Relaxed structures from a DFT study of Fe on Al's site at the intrinsic stacking fault on (111) in AlAs (F-43m)

They can include metastable forms and reference structures, such as a clean host or a free molecule. Learned potentials proposed many of the starting structures, and made any amorphous part.

A guest at one site (Al95As96Fe, net moment 5 μB), relaxed in r2SCAN:
192
Lattice="12.0466 -6.9551 0 0 13.9102 0 0 0 26.2534" pbc="T T T"
As 6.024 -3.478 2.445
As 10.039 -3.478 2.445
As 0 0 2.445
As 4.016 -0.001 2.445
As 8.032 0 2.445
As 2.009 3.477 2.445
As 6.024 3.477 2.445
As 10.039 3.477 2.445
As 0.001 6.955 2.445
As 4.016 6.955 2.445
As 8.031 6.955 2.445
As 2.008 10.432 2.445
Al 8.032 -4.637 3.264
Al 2.008 -1.159 3.263
Al 6.025 -1.16 3.264
Al 10.04 -1.159 3.264
Al 0.001 2.318 3.263
Al 4.016 2.318 3.263
Al 8.032 2.318 3.264
Al 2.009 5.796 3.264
Al 6.024 5.796 3.264
Al 10.039 5.795 3.264
Al 0.001 9.274 3.264
Al 4.016 9.273 3.264
As 8.032 -4.637 5.724
As 2.008 -1.16 5.723
As 6.024 -1.159 5.724
As 10.039 -1.16 5.724
As 0.001 2.318 5.723
As 4.016 2.318 5.723
As 8.032 2.318 5.724
As 2.008 5.795 5.723
As 6.024 5.796 5.724
As 10.04 5.796 5.724
As 0.001 9.273 5.724
As 4.016 9.273 5.724
Al 10.04 -5.796 6.542
Al 4.016 -2.319 6.543
Al 8.032 -2.319 6.543
Al 2.008 1.159 6.542
Al 6.024 1.159 6.542
Al 10.039 1.159 6.543
Al 0.001 4.636 6.542
Al 4.016 4.636 6.542
Al 8.032 4.636 6.543
Al 2.008 8.114 6.543
Al 6.024 8.114 6.543
Al 0.001 11.591 6.542
As 10.039 -5.796 9.001
As 4.016 -2.319 9.001
As 8.031 -2.319 9.002
As 2.008 1.159 9.001
As 6.024 1.159 9.001
As 10.039 1.159 9.002
As 0 4.636 9.001
As 4.016 4.636 9.001
As 8.032 4.637 9.001
As 2.008 8.114 9.001
As 6.024 8.114 9.002
As 0 11.592 9.001
Al 6.024 -3.478 9.827
Al 10.039 -3.478 9.827
Al 0.001 0 9.827
Al 4.016 0 9.827
Al 8.031 0 9.827
Al 2.008 3.477 9.827
Al 6.024 3.477 9.827
Al 10.039 3.477 9.827
Al 0.001 6.955 9.827
Al 4.016 6.955 9.827
Al 8.032 6.955 9.827
Al 2.008 10.432 9.827
As 6.024 -3.478 12.294
As 10.039 -3.478 12.294
As 0 0 12.294
As 4.016 0 12.294
As 8.031 0 12.294
As 2.008 3.477 12.294
As 6.023 3.477 12.294
As 10.039 3.477 12.294
As 0 6.955 12.294
As 4.016 6.955 12.294
As 8.031 6.955 12.294
As 2.008 10.433 12.294
Al 10.039 -5.796 13.119
Al 4.016 -2.319 13.119
Al 8.031 -2.319 13.12
Al 2.008 1.159 13.119
Al 6.023 1.159 13.119
Al 10.039 1.159 13.119
Al 0 4.636 13.12
Al 4.015 4.637 13.119
Al 8.031 4.636 13.119
Al 2.008 8.114 13.119
Al 6.023 8.114 13.119
Al 0 11.592 13.119
As 10.039 -5.796 15.586
As 4.016 -2.318 15.586
As 8.032 -2.318 15.586
As 2.008 1.159 15.586
As 6.024 1.159 15.586
As 10.039 1.159 15.586
As 0 4.637 15.586
As 4.015 4.637 15.586
As 8.031 4.637 15.586
As 2.008 8.114 15.586
As 6.023 8.114 15.586
As 0 11.592 15.586
Al 6.024 -3.478 16.405
Al 10.04 -3.478 16.405
Al 0 0 16.405
Al 4.016 0 16.404
Al 8.032 0 16.405
Al 2.008 3.478 16.405
Al 6.023 3.478 16.404
Al 10.039 3.478 16.405
Al 0 6.955 16.405
Al 4.016 6.955 16.405
Al 8.031 6.955 16.405
Al 2.008 10.433 16.404
As 6.024 -3.477 18.864
As 10.04 -3.477 18.865
As 0.001 0 18.864
As 4.016 0 18.863
As 8.032 0 18.864
As 2.008 3.478 18.864
As 6.023 3.477 18.864
As 10.039 3.478 18.864
As 0 6.955 18.864
As 4.016 6.955 18.864
As 8.031 6.955 18.864
As 2.008 10.434 18.863
Al 8.032 -4.637 19.683
Al 2.009 -1.157 19.686
Al 6.024 -1.159 19.682
Al 10.039 -1.159 19.683
Al 0.002 2.318 19.686
Al 4.014 2.317 19.686
Al 8.031 2.319 19.683
Al 2.008 5.796 19.682
Al 6.023 5.796 19.683
Al 10.04 5.797 19.682
Al 0.001 9.274 19.683
Al 4.016 9.274 19.682
As 8.032 -4.636 22.142
As 6.023 -1.159 22.141
As 10.04 -1.159 22.143
As 2.008 -1.142 22.148
As 0.015 2.31 22.148
As 4.001 2.31 22.148
As 8.031 2.319 22.142
As 2.008 5.795 22.141
As 6.024 5.795 22.142
As 10.04 5.797 22.141
As 0.001 9.274 22.142
As 4.016 9.274 22.142
Al 10.043 -5.795 22.961
Al 4.014 -2.315 22.96
Al 8.031 -2.318 22.962
Fe 2.008 1.16 22.963
Al 6.02 1.16 22.96
Al 10.039 1.16 22.962
Al 0.002 4.633 22.961
Al 4.014 4.634 22.96
Al 8.032 4.638 22.961
Al 2.008 8.114 22.961
Al 6.024 8.114 22.963
Al 0.003 11.596 22.96
As 10.041 -5.795 25.42
As 4.015 -2.318 25.419
As 8.031 -2.318 25.421
As 2.009 1.159 25.404
As 6.023 1.159 25.419
As 10.04 1.16 25.421
As 0 4.635 25.42
As 4.016 4.635 25.42
As 8.032 4.638 25.42
As 2.008 8.114 25.42
As 6.024 8.114 25.421
As 0.002 11.593 25.42
Al 6.023 -3.477 26.239
Al 10.039 -3.477 26.239
Al 0.003 0.002 26.237
Al 4.014 0.001 26.237
Al 8.031 0.001 26.239
Al 2.008 3.475 26.237
Al 6.025 3.477 26.238
Al 10.041 3.479 26.239
Al 0.001 6.954 26.239
Al 4.016 6.953 26.238
Al 8.033 6.956 26.239
Al 2.009 10.433 26.238

A guest at one site (Al95As96Fe, net moment 5 μB), relaxed in r2SCAN:
192
Lattice="12.0466 -6.9551 0 0 13.9102 0 0 0 26.2534" pbc="T T T"
As 6.023 -3.478 2.446
As 10.039 -3.478 2.445
As 0 0 2.445
As 4.016 0 2.445
As 8.031 0 2.446
As 2.008 3.477 2.445
As 6.023 3.478 2.445
As 10.039 3.477 2.446
As 0 6.955 2.446
As 4.016 6.955 2.446
As 8.031 6.955 2.446
As 2.008 10.432 2.445
Al 8.031 -4.637 3.265
Al 2.008 -1.159 3.264
Al 6.023 -1.159 3.265
Al 10.039 -1.159 3.265
Al 0 2.318 3.264
Al 4.016 2.318 3.264
Al 8.031 2.318 3.265
Al 2.008 5.796 3.265
Al 6.023 5.796 3.265
Al 10.039 5.796 3.265
Al 0 9.274 3.265
Al 4.016 9.274 3.265
As 8.031 -4.637 5.725
As 2.008 -1.159 5.724
As 6.023 -1.159 5.724
As 10.039 -1.159 5.725
As 0 2.318 5.724
As 4.015 2.318 5.724
As 8.031 2.318 5.725
As 2.008 5.796 5.724
As 6.023 5.796 5.725
As 10.039 5.796 5.724
As 0 9.274 5.725
As 4.016 9.274 5.725
Al 10.04 -5.796 6.543
Al 4.015 -2.318 6.543
Al 8.031 -2.318 6.543
Al 2.008 1.159 6.544
Al 6.023 1.159 6.543
Al 10.039 1.159 6.544
Al 0 4.636 6.543
Al 4.015 4.636 6.543
Al 8.031 4.637 6.543
Al 2.008 8.114 6.543
Al 6.023 8.114 6.544
Al 0.001 11.592 6.543
As 10.039 -5.796 9.003
As 4.015 -2.319 9.003
As 8.031 -2.318 9.002
As 2.008 1.159 9.002
As 6.023 1.159 9.003
As 10.039 1.159 9.002
As 0 4.636 9.003
As 4.016 4.636 9.003
As 8.031 4.637 9.002
As 2.008 8.114 9.002
As 6.023 8.114 9.002
As 0 11.592 9.003
Al 6.023 -3.477 9.828
Al 10.038 -3.477 9.828
Al 0 0 9.832
Al 4.016 0 9.831
Al 8.031 0 9.828
Al 2.008 3.478 9.832
Al 6.024 3.478 9.828
Al 10.039 3.478 9.828
Al 0 6.955 9.828
Al 4.015 6.955 9.828
Al 8.032 6.955 9.828
Al 2.008 10.432 9.828
As 6.023 -3.477 12.294
As 10.039 -3.478 12.293
As 0.013 0.007 12.299
As 4.003 0.007 12.299
As 8.031 0 12.294
As 2.008 3.463 12.299
As 6.023 3.477 12.293
As 10.039 3.478 12.294
As 0 6.955 12.294
As 4.015 6.955 12.294
As 8.032 6.955 12.294
As 2.008 10.433 12.293
Al 10.043 -5.796 13.119
Al 4.014 -2.315 13.119
Al 8.031 -2.319 13.119
Fe 2.008 1.159 13.12
Al 6.02 1.159 13.119
Al 10.039 1.159 13.121
Al 0.002 4.634 13.119
Al 4.014 4.634 13.119
Al 8.031 4.637 13.119
Al 2.008 8.114 13.119
Al 6.023 8.114 13.121
Al 0.002 11.595 13.119
As 10.039 -5.797 15.585
As 4.016 -2.318 15.585
As 8.032 -2.319 15.586
As 2.008 1.159 15.562
As 6.023 1.159 15.585
As 10.039 1.159 15.586
As 0.001 4.637 15.585
As 4.015 4.637 15.585
As 8.031 4.636 15.586
As 2.008 8.115 15.586
As 6.023 8.114 15.586
As 0 11.592 15.585
Al 6.024 -3.477 16.404
Al 10.04 -3.478 16.404
Al 0.003 0.001 16.401
Al 4.013 0.001 16.401
Al 8.031 0 16.404
Al 2.008 3.475 16.401
Al 6.023 3.477 16.404
Al 10.039 3.478 16.404
Al 0.001 6.955 16.404
Al 4.015 6.955 16.404
Al 8.032 6.955 16.404
Al 2.008 10.434 16.404
As 6.023 -3.478 18.863
As 10.039 -3.478 18.863
As 0.001 0 18.862
As 4.015 0 18.862
As 8.031 0 18.863
As 2.008 3.477 18.862
As 6.023 3.477 18.863
As 10.039 3.477 18.863
As 0 6.955 18.863
As 4.016 6.955 18.863
As 8.031 6.955 18.863
As 2.008 10.433 18.863
Al 8.031 -4.637 19.682
Al 2.008 -1.159 19.682
Al 6.024 -1.159 19.681
Al 10.039 -1.159 19.682
Al 0 2.318 19.682
Al 4.016 2.318 19.682
Al 8.031 2.318 19.682
Al 2.008 5.796 19.681
Al 6.023 5.796 19.682
Al 10.039 5.796 19.681
Al 0 9.274 19.682
Al 4.016 9.274 19.682
As 8.031 -4.637 22.141
As 2.008 -1.159 22.141
As 6.023 -1.159 22.141
As 10.039 -1.159 22.141
As 0 2.318 22.141
As 4.016 2.318 22.141
As 8.031 2.318 22.141
As 2.008 5.796 22.141
As 6.023 5.796 22.141
As 10.039 5.796 22.141
As 0 9.273 22.141
As 4.016 9.273 22.141
Al 10.039 -5.796 22.96
Al 4.016 -2.318 22.96
Al 8.031 -2.318 22.96
Al 2.008 1.159 22.96
Al 6.023 1.159 22.961
Al 10.039 1.159 22.961
Al 0 4.637 22.961
Al 4.016 4.637 22.961
Al 8.031 4.637 22.96
Al 2.008 8.114 22.96
Al 6.023 8.114 22.961
Al 0 11.592 22.961
As 10.039 -5.796 25.42
As 4.016 -2.318 25.42
As 8.031 -2.318 25.42
As 2.008 1.159 25.42
As 6.023 1.159 25.42
As 10.039 1.159 25.42
As 0 4.637 25.42
As 4.016 4.637 25.42
As 8.031 4.637 25.42
As 2.008 8.114 25.42
As 6.023 8.114 25.42
As 0 11.592 25.42
Al 6.023 -3.478 26.239
Al 10.039 -3.478 26.239
Al 0 0 26.239
Al 4.016 0 26.239
Al 8.031 0 26.239
Al 2.008 3.478 26.239
Al 6.024 3.478 26.239
Al 10.039 3.478 26.239
Al 0 6.955 26.239
Al 4.016 6.955 26.239
Al 8.031 6.955 26.239
Al 2.008 10.433 26.239

A guest at one site (Al95As96Fe, net moment 5 μB), relaxed in r2SCAN:
192
Lattice="12.0466 -6.9551 0 0 13.9102 0 0 0 26.2534" pbc="T T T"
As 6.024 -3.478 2.446
As 10.04 -3.478 2.446
As 0 0 2.446
As 4.016 0 2.446
As 8.031 0 2.446
As 2.008 3.478 2.446
As 6.023 3.477 2.446
As 10.039 3.478 2.446
As 0 6.955 2.446
As 4.016 6.955 2.446
As 8.031 6.955 2.446
As 2.008 10.433 2.446
Al 8.032 -4.637 3.265
Al 2.008 -1.159 3.266
Al 6.024 -1.159 3.265
Al 10.039 -1.159 3.265
Al 0 2.318 3.266
Al 4.015 2.318 3.265
Al 8.031 2.318 3.265
Al 2.008 5.796 3.265
Al 6.023 5.796 3.265
Al 10.039 5.796 3.266
Al 0 9.274 3.265
Al 4.016 9.273 3.265
As 8.032 -4.637 5.725
As 2.008 -1.159 5.726
As 6.024 -1.16 5.725
As 10.039 -1.159 5.725
As 0 2.318 5.726
As 4.016 2.318 5.725
As 8.031 2.318 5.725
As 2.008 5.796 5.725
As 6.023 5.795 5.725
As 10.039 5.796 5.726
As 0 9.274 5.725
As 4.016 9.273 5.725
Al 10.041 -5.797 6.547
Al 4.016 -2.319 6.543
Al 8.032 -2.319 6.543
Al 2.007 1.158 6.547
Al 6.023 1.159 6.544
Al 10.039 1.159 6.543
Al 0 4.637 6.543
Al 4.015 4.636 6.544
Al 8.031 4.637 6.543
Al 2.008 8.115 6.543
Al 6.024 8.114 6.544
Al 0 11.593 6.547
As 10.054 -5.805 9.008
As 4.016 -2.318 9.002
As 8.032 -2.319 9.002
As 1.993 1.15 9.008
As 6.023 1.159 9.002
As 10.039 1.16 9.002
As 0 4.636 9.002
As 4.015 4.636 9.002
As 8.032 4.637 9.002
As 2.008 8.115 9.002
As 6.024 8.114 9.002
As 0 11.609 9.008
Al 6.024 -3.478 9.828
Al 10.041 -3.482 9.827
Fe 0 0 9.832
Al 4.012 0 9.827
Al 8.031 0 9.829
Al 2.006 3.473 9.827
Al 6.024 3.477 9.828
Al 10.042 3.481 9.827
Al 0 6.955 9.828
Al 4.016 6.955 9.829
Al 8.036 6.955 9.827
Al 2.006 10.436 9.827
As 6.023 -3.477 12.294
As 10.039 -3.478 12.293
As 0 0 12.272
As 4.015 0 12.293
As 8.031 0 12.295
As 2.008 3.477 12.293
As 6.024 3.478 12.294
As 10.04 3.477 12.293
As 0 6.954 12.294
As 4.016 6.955 12.295
As 8.032 6.955 12.293
As 2.007 10.433 12.293
Al 10.041 -5.797 13.117
Al 4.015 -2.318 13.118
Al 8.031 -2.319 13.119
Al 2.006 1.158 13.117
Al 6.023 1.159 13.119
Al 10.04 1.159 13.119
Al 0 4.635 13.118
Al 4.016 4.636 13.119
Al 8.032 4.637 13.118
Al 2.007 8.114 13.119
Al 6.024 8.114 13.119
Al 0 11.594 13.117
As 10.039 -5.796 15.585
As 4.016 -2.319 15.585
As 8.031 -2.319 15.586
As 2.008 1.159 15.585
As 6.024 1.159 15.586
As 10.039 1.159 15.586
As 0 4.637 15.585
As 4.016 4.637 15.586
As 8.031 4.636 15.585
As 2.008 8.114 15.586
As 6.024 8.114 15.586
As 0 11.592 15.585
Al 6.024 -3.478 16.404
Al 10.04 -3.477 16.404
Al 0 0 16.403
Al 4.016 0 16.404
Al 8.032 0 16.404
Al 2.008 3.478 16.404
Al 6.024 3.477 16.404
Al 10.039 3.477 16.404
Al 0 6.955 16.404
Al 4.016 6.955 16.404
Al 8.031 6.955 16.404
Al 2.009 10.433 16.404
As 6.024 -3.478 18.863
As 10.039 -3.478 18.863
As 0 0 18.863
As 4.016 0 18.863
As 8.031 0 18.863
As 2.008 3.477 18.863
As 6.024 3.477 18.863
As 10.039 3.478 18.863
As 0 6.955 18.863
As 4.016 6.955 18.863
As 8.032 6.955 18.863
As 2.008 10.433 18.863
Al 8.032 -4.637 19.682
Al 2.008 -1.159 19.682
Al 6.024 -1.159 19.682
Al 10.039 -1.159 19.682
Al 0 2.318 19.682
Al 4.016 2.318 19.682
Al 8.031 2.318 19.682
Al 2.008 5.796 19.682
Al 6.024 5.796 19.682
Al 10.04 5.796 19.682
Al 0 9.273 19.682
Al 4.016 9.273 19.682
As 8.032 -4.637 22.142
As 2.008 -1.159 22.142
As 6.024 -1.159 22.142
As 10.039 -1.159 22.142
As 0 2.318 22.142
As 4.016 2.318 22.142
As 8.031 2.318 22.142
As 2.008 5.796 22.142
As 6.024 5.796 22.142
As 10.039 5.796 22.142
As 0 9.273 22.142
As 4.016 9.273 22.142
Al 10.039 -5.796 22.961
Al 4.016 -2.318 22.961
Al 8.032 -2.319 22.961
Al 2.008 1.159 22.961
Al 6.024 1.159 22.961
Al 10.039 1.159 22.961
Al 0 4.637 22.961
Al 4.016 4.637 22.961
Al 8.032 4.637 22.961
Al 2.008 8.114 22.961
Al 6.024 8.114 22.961
Al 0 11.592 22.961
As 10.039 -5.796 25.421
As 4.016 -2.319 25.421
As 8.032 -2.319 25.42
As 2.008 1.159 25.421
As 6.024 1.159 25.42
As 10.039 1.159 25.42
As 0 4.637 25.421
As 4.016 4.637 25.42
As 8.031 4.637 25.421
As 2.008 8.114 25.42
As 6.024 8.114 25.42
As 0 11.592 25.421
Al 6.024 -3.478 26.24
Al 10.039 -3.478 26.24
Al 0 0 26.24
Al 4.016 0 26.24
Al 8.032 0 26.24
Al 2.008 3.477 26.24
Al 6.024 3.477 26.24
Al 10.039 3.478 26.24
Al 0 6.955 26.24
Al 4.016 6.955 26.24
Al 8.032 6.955 26.24
Al 2.008 10.433 26.24

A guest at one site (Al95As96Fe, net moment 5 μB), relaxed in r2SCAN:
192
Lattice="12.0466 -6.9551 0 0 13.9102 0 0 0 26.2534" pbc="T T T"
As 6.024 -3.478 2.445
As 10.039 -3.478 2.445
As 0 0 2.445
As 4.016 0 2.445
As 8.032 0 2.446
As 2.008 3.477 2.445
As 6.024 3.478 2.445
As 10.039 3.477 2.445
As 0 6.955 2.445
As 4.016 6.955 2.446
As 8.032 6.955 2.445
As 2.008 10.433 2.445
Al 8.031 -4.637 3.264
Al 2.008 -1.159 3.264
Al 6.024 -1.159 3.265
Al 10.039 -1.159 3.265
Al 0 2.318 3.264
Al 4.016 2.318 3.264
Al 8.032 2.318 3.265
Al 2.008 5.796 3.265
Al 6.024 5.796 3.265
Al 10.039 5.796 3.264
Al 0.001 9.273 3.264
Al 4.016 9.274 3.265
As 8.031 -4.637 5.724
As 2.008 -1.159 5.724
As 6.024 -1.159 5.724
As 10.039 -1.159 5.725
As 0 2.318 5.724
As 4.016 2.318 5.724
As 8.031 2.318 5.725
As 2.008 5.796 5.724
As 6.024 5.796 5.725
As 10.039 5.796 5.724
As 0 9.273 5.724
As 4.016 9.273 5.724
Al 10.039 -5.796 6.543
Al 4.016 -2.318 6.543
Al 8.032 -2.319 6.543
Al 2.008 1.159 6.543
Al 6.024 1.159 6.543
Al 10.039 1.159 6.543
Al 0 4.636 6.543
Al 4.016 4.637 6.543
Al 8.032 4.637 6.543
Al 2.008 8.114 6.543
Al 6.024 8.114 6.543
Al 0 11.592 6.543
As 10.039 -5.796 9.001
As 4.016 -2.319 9.002
As 8.032 -2.319 9.002
As 2.008 1.159 9.001
As 6.024 1.159 9.002
As 10.039 1.159 9.002
As 0 4.636 9.002
As 4.016 4.637 9.002
As 8.032 4.637 9.002
As 2.008 8.114 9.002
As 6.024 8.114 9.002
As 0 11.592 9.001
Al 6.024 -3.478 9.828
Al 10.039 -3.478 9.828
Al 0 0 9.829
Al 4.015 0 9.828
Al 8.031 0 9.828
Al 2.008 3.477 9.828
Al 6.024 3.477 9.828
Al 10.04 3.478 9.828
Al 0 6.955 9.828
Al 4.016 6.955 9.828
Al 8.032 6.955 9.828
Al 2.008 10.433 9.828
As 6.024 -3.478 12.294
As 10.04 -3.478 12.295
As 0 0 12.294
As 4.016 -0.001 12.295
As 8.031 0 12.295
As 2.008 3.477 12.295
As 6.023 3.477 12.294
As 10.039 3.478 12.295
As 0 6.955 12.294
As 4.016 6.955 12.295
As 8.032 6.955 12.295
As 2.008 10.433 12.295
Al 10.039 -5.796 13.123
Al 4.016 -2.319 13.12
Al 8.032 -2.319 13.12
Al 2.008 1.159 13.123
Al 6.023 1.159 13.12
Al 10.039 1.159 13.12
Al 0 4.637 13.12
Al 4.016 4.636 13.12
Al 8.031 4.636 13.12
Al 2.008 8.114 13.12
Al 6.024 8.114 13.12
Al 0 11.592 13.123
As 10.051 -5.803 15.591
As 4.015 -2.318 15.586
As 8.031 -2.319 15.586
As 1.997 1.152 15.591
As 6.023 1.159 15.586
As 10.039 1.159 15.586
As 0 4.635 15.586
As 4.016 4.636 15.586
As 8.032 4.637 15.586
As 2.008 8.114 15.586
As 6.024 8.114 15.586
As 0 11.605 15.591
Al 6.023 -3.478 16.405
Al 10.04 -3.481 16.404
Fe 0 0 16.401
Al 4.013 0 16.405
Al 8.031 0 16.406
Al 2.007 3.474 16.405
Al 6.024 3.478 16.405
Al 10.041 3.48 16.404
Al 0 6.954 16.405
Al 4.016 6.955 16.406
Al 8.035 6.955 16.404
Al 2.006 10.435 16.405
As 0.001 0 18.843
As 6.023 -3.478 18.863
As 10.039 -3.479 18.863
As 4.015 0 18.863
As 8.032 0 18.864
As 2.008 3.476 18.863
As 6.024 3.478 18.863
As 10.04 3.478 18.863
As 0 6.954 18.863
As 4.016 6.955 18.864
As 8.032 6.955 18.863
As 2.007 10.433 18.863
Al 8.031 -4.637 19.682
Al 2.006 -1.158 19.679
Al 6.023 -1.159 19.682
Al 10.04 -1.16 19.682
Al 0.001 2.315 19.679
Al 4.016 2.318 19.682
Al 8.032 2.319 19.682
Al 2.008 5.795 19.682
Al 6.025 5.796 19.682
Al 10.042 5.797 19.679
Al 0.001 9.273 19.682
Al 4.015 9.274 19.682
As 8.031 -4.637 22.142
As 2.008 -1.159 22.14
As 6.024 -1.159 22.142
As 10.039 -1.159 22.142
As 0 2.318 22.14
As 4.016 2.318 22.142
As 8.032 2.318 22.142
As 2.008 5.796 22.142
As 6.024 5.796 22.142
As 10.04 5.796 22.14
As 0 9.273 22.142
As 4.016 9.273 22.142
Al 10.039 -5.796 22.96
Al 4.016 -2.319 22.96
Al 8.032 -2.319 22.961
Al 2.008 1.159 22.96
Al 6.024 1.159 22.961
Al 10.04 1.159 22.961
Al 0.001 4.637 22.96
Al 4.016 4.637 22.961
Al 8.031 4.636 22.96
Al 2.008 8.114 22.961
Al 6.024 8.114 22.961
Al 0 11.592 22.96
As 10.039 -5.796 25.42
As 4.016 -2.318 25.42
As 8.031 -2.318 25.42
As 2.008 1.159 25.42
As 6.024 1.159 25.42
As 10.039 1.159 25.42
As 0 4.636 25.42
As 4.016 4.637 25.42
As 8.032 4.637 25.42
As 2.008 8.114 25.42
As 6.024 8.114 25.42
As 0 11.592 25.42
Al 6.024 -3.478 26.239
Al 10.039 -3.478 26.239
Al 0.001 0 26.239
Al 4.016 0 26.239
Al 8.032 0 26.24
Al 2.008 3.477 26.239
Al 6.024 3.478 26.239
Al 10.039 3.477 26.239
Al 0.001 6.955 26.239
Al 4.016 6.955 26.24
Al 8.032 6.955 26.239
Al 2.008 10.433 26.239

A guest at one site (Al95As96Fe, net moment 5 μB), relaxed in r2SCAN:
192
Lattice="12.0466 -6.9551 0 0 13.9102 0 0 0 26.2534" pbc="T T T"
As 6.023 -3.477 2.446
As 10.039 -3.478 2.445
As 0 0.001 2.428
As 4.015 0.001 2.445
As 8.031 0.001 2.446
As 2.008 3.477 2.445
As 6.024 3.479 2.446
As 10.04 3.479 2.445
As 0 6.955 2.446
As 4.016 6.956 2.446
As 8.032 6.956 2.445
As 2.007 10.434 2.445
Al 8.031 -4.636 3.264
Al 2.005 -1.157 3.262
Al 6.022 -1.158 3.264
Al 10.039 -1.16 3.264
Al 0 2.316 3.262
Al 4.016 2.319 3.264
Al 8.032 2.32 3.264
Al 2.008 5.796 3.264
Al 6.024 5.797 3.264
Al 10.042 5.798 3.262
Al 0 9.274 3.264
Al 4.015 9.275 3.264
As 8.031 -4.636 5.724
As 2.008 -1.158 5.723
As 6.023 -1.158 5.724
As 10.039 -1.159 5.724
As 0 2.319 5.723
As 4.016 2.319 5.724
As 8.031 2.319 5.724
As 2.008 5.797 5.724
As 6.023 5.797 5.724
As 10.039 5.797 5.723
As 0 9.274 5.724
As 4.015 9.274 5.724
Al 10.039 -5.795 6.542
Al 4.016 -2.318 6.542
Al 8.031 -2.318 6.543
Al 2.008 1.16 6.542
Al 6.023 1.16 6.543
Al 10.039 1.16 6.543
Al 0 4.638 6.542
Al 4.016 4.637 6.543
Al 8.031 4.637 6.542
Al 2.008 8.115 6.543
Al 6.023 8.115 6.543
Al 0 11.593 6.542
As 10.039 -5.795 9.001
As 4.015 -2.318 9.001
As 8.031 -2.318 9.002
As 2.008 1.16 9.001
As 6.023 1.16 9.002
As 10.039 1.16 9.002
As 0 4.637 9.001
As 4.016 4.638 9.002
As 8.031 4.638 9.001
As 2.008 8.115 9.002
As 6.023 8.115 9.002
As 0 11.593 9.001
Al 6.023 -3.477 9.827
Al 10.039 -3.477 9.827
Al 0 0.001 9.827
Al 4.015 0.001 9.827
Al 8.031 0.001 9.827
Al 2.008 3.478 9.827
Al 6.023 3.478 9.827
Al 10.039 3.478 9.827
Al 0 6.956 9.827
Al 4.016 6.956 9.827
Al 8.031 6.956 9.827
Al 2.008 10.433 9.827
As 6.023 -3.477 12.294
As 10.039 -3.477 12.294
As 0 0.001 12.294
As 4.015 0.001 12.294
As 8.031 0.001 12.294
As 2.008 3.478 12.294
As 6.023 3.478 12.294
As 10.039 3.478 12.294
As 0 6.956 12.294
As 4.015 6.956 12.294
As 8.031 6.956 12.294
As 2.008 10.433 12.294
Al 10.039 -5.795 13.119
Al 4.015 -2.318 13.119
Al 8.031 -2.318 13.119
Al 2.007 1.16 13.119
Al 6.023 1.16 13.119
Al 10.039 1.16 13.119
Al 0 4.637 13.119
Al 4.015 4.637 13.119
Al 8.031 4.637 13.119
Al 2.007 8.115 13.119
Al 6.023 8.115 13.119
Al 0 11.593 13.119
As 10.039 -5.795 15.586
As 4.016 -2.318 15.586
As 8.031 -2.318 15.586
As 2.008 1.16 15.586
As 6.023 1.16 15.586
As 10.039 1.16 15.586
As 0 4.638 15.586
As 4.015 4.637 15.586
As 8.031 4.637 15.586
As 2.008 8.115 15.586
As 6.023 8.115 15.586
As 0 11.593 15.586
Al 6.024 -3.477 16.405
Al 10.039 -3.477 16.405
Al 0 0.001 16.405
Al 4.015 0.001 16.405
Al 8.031 0.001 16.405
Al 2.008 3.478 16.405
Al 6.023 3.478 16.405
Al 10.039 3.478 16.405
Al 0 6.956 16.405
Al 4.016 6.956 16.405
Al 8.031 6.956 16.405
Al 2.008 10.434 16.405
As 6.023 -3.477 18.864
As 10.039 -3.477 18.864
As 0 0.001 18.864
As 4.015 0 18.864
As 8.031 0.001 18.863
As 2.007 3.478 18.864
As 6.023 3.478 18.864
As 10.038 3.478 18.864
As 0 6.956 18.864
As 4.015 6.956 18.863
As 8.031 6.955 18.864
As 2.008 10.434 18.864
Al 8.032 -4.636 19.683
Al 2.008 -1.158 19.684
Al 6.024 -1.159 19.683
Al 10.039 -1.158 19.683
Al 0 2.319 19.684
Al 4.015 2.319 19.683
Al 8.031 2.319 19.683
Al 2.008 5.797 19.683
Al 6.023 5.797 19.683
Al 10.039 5.797 19.684
Al 0 9.275 19.683
Al 4.016 9.274 19.683
As 8.031 -4.636 22.143
As 2.008 -1.159 22.143
As 6.023 -1.159 22.142
As 10.039 -1.158 22.142
As 0 2.319 22.143
As 4.015 2.319 22.143
As 8.031 2.319 22.142
As 2.008 5.797 22.142
As 6.023 5.796 22.142
As 10.039 5.796 22.143
As 0 9.274 22.143
As 4.016 9.274 22.142
Al 10.04 -5.796 22.965
Al 4.016 -2.318 22.961
Al 8.032 -2.318 22.961
Al 2.006 1.159 22.965
Al 6.023 1.16 22.961
Al 10.039 1.16 22.961
Al 0 4.637 22.961
Al 4.015 4.637 22.961
Al 8.031 4.637 22.961
Al 2.008 8.115 22.961
Al 6.024 8.115 22.961
Al 0 11.594 22.965
As 10.053 -5.804 25.426
As 4.015 -2.317 25.42
As 8.031 -2.318 25.421
As 1.993 1.151 25.427
As 6.023 1.16 25.421
As 10.039 1.16 25.421
As 0 4.636 25.42
As 4.015 4.637 25.421
As 8.032 4.638 25.42
As 2.007 8.115 25.421
As 6.024 8.115 25.421
As 0 11.609 25.426
Al 6.023 -3.477 26.24
Al 10.04 -3.481 26.239
Fe 0 0.001 26.24
Al 4.012 0.001 26.239
Al 8.031 0.001 26.241
Al 2.006 3.475 26.239
Al 6.024 3.478 26.24
Al 10.041 3.481 26.239
Al 0 6.955 26.24
Al 4.015 6.956 26.241
Al 8.035 6.956 26.239
Al 2.005 10.437 26.239
